Relaxed structures: F-43m ZnSe(110) on Pnma LaRhO3(100)

2 cells of ZnSe(110) on 1 of LaRhO3(100), with [001] along [001]; the film is strained by −1.3% and −2.3% in the plane and +1.5% along its normal. The learned potential PET-MAD placed the film on the substrate, for up to three pairs of terminations. DFT then relaxed up to 6 Å on each side of the interface, with the rest of the substrate held and the rest of the film rigid, and the same atoms of each slab alone.

The interface (16 La, 48 O, 16 Rh, 20 Se and 20 Zn atoms), relaxed in r2SCAN+rVV10:
120
Lattice="5.5137 0 0 0 7.8813 0 0 0 56" pbc="T T F"
O 4.577 0.152 7.162
O 4.574 3.784 7.164
La 5.465 5.908 7.804
O 2.372 1.965 7.975
Rh 2.915 0.082 8.212
Rh 2.913 3.846 8.213
La 5.485 1.969 8.317
O 3.226 5.907 8.255
O 1.098 4.309 9.248
O 1.102 7.502 9.252
O 3.773 0.321 9.982
O 3.771 3.627 9.985
La 2.617 5.912 10.64
O 0.523 1.97 10.731
Rh 0.001 0.001 10.957
Rh 0.002 3.937 10.957
O 4.974 5.91 11.112
La 2.795 1.972 11.375
O 1.662 4.318 12.149
O 1.657 7.504 12.153
O 4.436 0.39 12.711
O 4.436 3.55 12.711
La 0.083 5.911 13.51
O 2.22 1.97 13.726
Rh 2.757 0 13.857
Rh 2.757 3.941 13.857
O 3.294 5.911 13.988
La 5.431 1.97 14.204
O 1.078 4.331 15.003
O 1.078 7.491 15.003
O 3.834 0.39 15.571
O 3.834 3.55 15.571
La 2.674 5.911 16.37
O 0.537 1.97 16.586
Rh 0 0 16.717
Rh 0 3.941 16.717
O 4.977 5.911 16.848
La 2.84 1.97 17.064
O 1.679 4.331 17.863
O 1.679 7.491 17.863
O 4.436 0.39 18.432
O 4.436 3.55 18.432
La 0.083 5.911 19.23
O 2.22 1.97 19.447
Rh 2.757 0 19.578
Rh 2.757 3.941 19.578
O 3.294 5.911 19.708
La 5.431 1.97 19.925
O 1.078 4.331 20.723
O 1.078 7.491 20.723
O 3.834 0.39 21.292
O 3.834 3.55 21.292
La 2.674 5.911 22.091
O 0.537 1.97 22.307
Rh 0 0 22.438
Rh 0 3.941 22.438
O 4.977 5.911 22.569
La 2.84 1.97 22.785
O 1.679 4.331 23.584
O 1.679 7.491 23.584
O 4.431 0.408 24.145
O 4.431 3.532 24.145
La 0.058 5.91 24.976
O 2.179 1.969 25.167
Rh 2.741 0.038 25.289
Rh 2.74 3.9 25.289
O 3.227 5.91 25.338
La 5.37 1.969 25.69
O 1.028 7.654 26.349
O 1.028 4.166 26.35
O 3.784 0.456 27.048
O 3.782 3.478 27.049
O 5.118 5.907 27.639
La 2.763 5.909 27.718
Rh 0.028 4.013 28.135
Rh 0.029 7.801 28.132
O 0.471 1.966 28.526
La 2.826 1.966 28.588
O 1.687 4.375 29.19
O 1.691 7.449 29.188
Zn 0.96 5.909 30.314
Se 4.532 4.055 30.464
Se 4.529 7.718 30.46
Zn 0.159 1.946 30.591
Se 1.813 1.949 32.383
Zn 3.157 3.948 32.487
Zn 3.162 7.835 32.492
Se 1.798 5.892 32.572
Se 4.566 0.007 34.482
Zn 0.497 1.948 34.461
Se 4.563 3.888 34.479
Zn 0.394 5.887 34.533
Se 1.81 1.946 36.51
Zn 3.215 3.917 36.51
Se 1.81 5.887 36.51
Zn 3.215 7.858 36.51
Zn 0.458 1.947 38.536
Se 4.567 3.917 38.536
Zn 0.458 5.887 38.536
Se 4.567 7.857 38.536
Se 1.81 1.946 40.562
Zn 3.215 3.917 40.562
Se 1.81 5.887 40.562
Zn 3.215 7.858 40.562
Zn 0.458 1.947 42.589
Se 4.567 3.917 42.589
Zn 0.458 5.887 42.589
Se 4.567 7.857 42.589
Se 1.791 1.952 44.633
Zn 3.202 3.923 44.584
Se 1.791 5.892 44.633
Zn 3.202 7.863 44.584
Se 4.574 3.926 46.601
Se 4.574 7.866 46.601
Zn 0.479 1.956 46.725
Zn 0.479 5.896 46.725
Zn 2.804 3.926 48.189
Zn 2.804 7.867 48.189
Se 1.673 1.955 48.837
Se 1.673 5.896 48.837

The strained slab of F-43m ZnSe(110) alone (20 Se and 20 Zn atoms), relaxed in r2SCAN+rVV10:
40
Lattice="5.5137 0 0 0 7.8813 0 0 0 32" pbc="T T F"
Se 4.437 3.909 6.709
Se 4.437 7.85 6.709
Zn 0.055 1.939 7.357
Zn 0.055 5.88 7.357
Zn 3.247 3.909 8.826
Zn 3.247 7.85 8.826
Se 1.826 1.939 8.947
Se 1.826 5.879 8.947
Se 4.56 3.907 10.917
Se 4.56 7.848 10.917
Zn 0.459 1.936 10.968
Zn 0.459 5.877 10.968
Se 1.827 1.934 12.964
Zn 3.232 3.904 12.964
Se 1.827 5.874 12.964
Zn 3.232 7.845 12.964
Zn 0.475 1.934 14.99
Se 4.583 3.904 14.99
Zn 0.475 5.874 14.99
Se 4.583 7.845 14.99
Se 1.827 1.934 17.016
Zn 3.232 3.904 17.016
Se 1.827 5.874 17.016
Zn 3.232 7.845 17.016
Zn 0.475 1.934 19.042
Se 4.583 3.904 19.042
Zn 0.475 5.874 19.042
Se 4.583 7.845 19.042
Zn 3.218 3.91 21.037
Zn 3.218 7.85 21.037
Se 1.807 1.939 21.086
Se 1.807 5.88 21.086
Se 4.591 3.913 23.054
Se 4.591 7.854 23.054
Zn 0.496 1.943 23.178
Zn 0.496 5.884 23.178
Zn 2.821 3.913 24.642
Zn 2.821 7.854 24.642
Se 1.69 1.943 25.291
Se 1.69 5.883 25.291

The interface (16 La, 48 O, 16 Rh, 20 Se and 20 Zn atoms), relaxed in r2SCAN+rVV10:
120
Lattice="5.5137 0 0 0 7.8813 0 0 0 56" pbc="T T F"
O 0.769 3.782 7.157
O 4.546 7.867 7.169
O 2.494 1.834 7.852
La 5.409 5.768 7.98
La 5.453 1.83 8.248
Rh 2.888 7.808 8.24
Rh 2.443 3.696 8.303
O 3.092 5.752 8.281
O 1.068 7.503 9.248
O 1.229 4.506 9.597
O 4.052 3.386 9.657
O 3.78 0.299 9.982
O 0.588 1.946 10.724
La 2.694 5.976 10.757
Rh 0.016 0.002 10.98
Rh 0.024 3.881 11.023
O 5.002 5.882 11.133
La 2.872 2.018 11.34
O 1.665 4.33 12.203
O 1.663 7.54 12.172
O 4.436 0.39 12.733
O 4.436 3.55 12.733
La 0.083 5.911 13.532
O 2.22 1.97 13.748
Rh 2.757 0 13.879
Rh 2.757 3.941 13.879
O 3.294 5.911 14.01
La 5.431 1.97 14.226
O 1.078 4.331 15.025
O 1.078 7.491 15.025
O 3.834 0.39 15.594
O 3.834 3.55 15.594
La 2.674 5.911 16.392
O 0.537 1.97 16.609
Rh 0 0 16.74
Rh 0 3.941 16.74
O 4.977 5.911 16.87
La 2.84 1.97 17.087
O 1.679 4.331 17.885
O 1.679 7.491 17.885
O 4.436 0.39 18.454
O 4.436 3.55 18.454
La 0.083 5.911 19.253
O 2.22 1.97 19.469
Rh 2.757 0 19.6
Rh 2.757 3.941 19.6
O 3.294 5.911 19.731
La 5.431 1.97 19.947
O 1.078 4.331 20.746
O 1.078 7.491 20.746
O 3.834 0.39 21.314
O 3.834 3.55 21.314
La 2.674 5.911 22.113
O 0.537 1.97 22.33
Rh 0 0 22.46
Rh 0 3.941 22.46
O 4.977 5.911 22.591
La 2.84 1.97 22.808
O 1.679 4.331 23.606
O 1.679 7.491 23.606
O 4.442 0.364 24.169
O 4.432 3.558 24.156
La 0.112 5.876 24.994
O 2.255 1.978 25.241
Rh 2.776 3.971 25.312
Rh 2.774 7.865 25.32
O 3.318 5.919 25.533
La 5.448 1.941 25.614
O 1.111 7.473 26.45
O 1.195 4.399 26.617
O 3.94 3.538 26.866
O 3.882 0.357 27.069
La 2.627 5.955 27.887
O 0.484 2.054 27.953
Rh 0.124 0.066 28.283
La 2.771 1.99 28.307
Rh 5.403 4.028 28.267
O 4.926 6.01 28.542
O 1.904 7.774 29.3
O 3.81 3.879 29.5
Se 1.015 4.244 30.441
Se 4.88 0.459 30.51
Zn 4.57 5.722 30.582
Zn 4.548 2.868 31.051
Zn 1.769 0.123 31.299
Se 3.007 6.158 32.453
Se 2.867 2.12 32.609
Zn 1.743 4.193 32.959
Se 0.353 0.227 34.388
Zn 4.329 2.013 34.611
Se 0.014 4.184 34.571
Zn 4.312 6.335 34.582
Zn 1.472 0.242 36.544
Se 2.877 2.212 36.544
Zn 1.472 4.182 36.544
Se 2.877 6.152 36.544
Se 0.12 0.241 38.57
Zn 4.228 2.212 38.57
Se 0.12 4.182 38.57
Zn 4.228 6.153 38.57
Zn 1.472 0.242 40.596
Se 2.877 2.212 40.596
Zn 1.472 4.182 40.596
Se 2.877 6.152 40.596
Se 0.12 0.241 42.622
Zn 4.228 2.212 42.622
Se 0.12 4.182 42.622
Zn 4.228 6.153 42.622
Zn 1.485 0.247 44.617
Zn 1.485 4.188 44.617
Se 2.896 2.217 44.666
Se 2.896 6.158 44.666
Se 0.113 0.251 46.634
Se 0.113 4.191 46.634
Zn 4.207 2.221 46.758
Zn 4.207 6.162 46.758
Zn 1.882 0.251 48.222
Zn 1.882 4.191 48.222
Se 3.013 2.221 48.871
Se 3.013 6.161 48.871
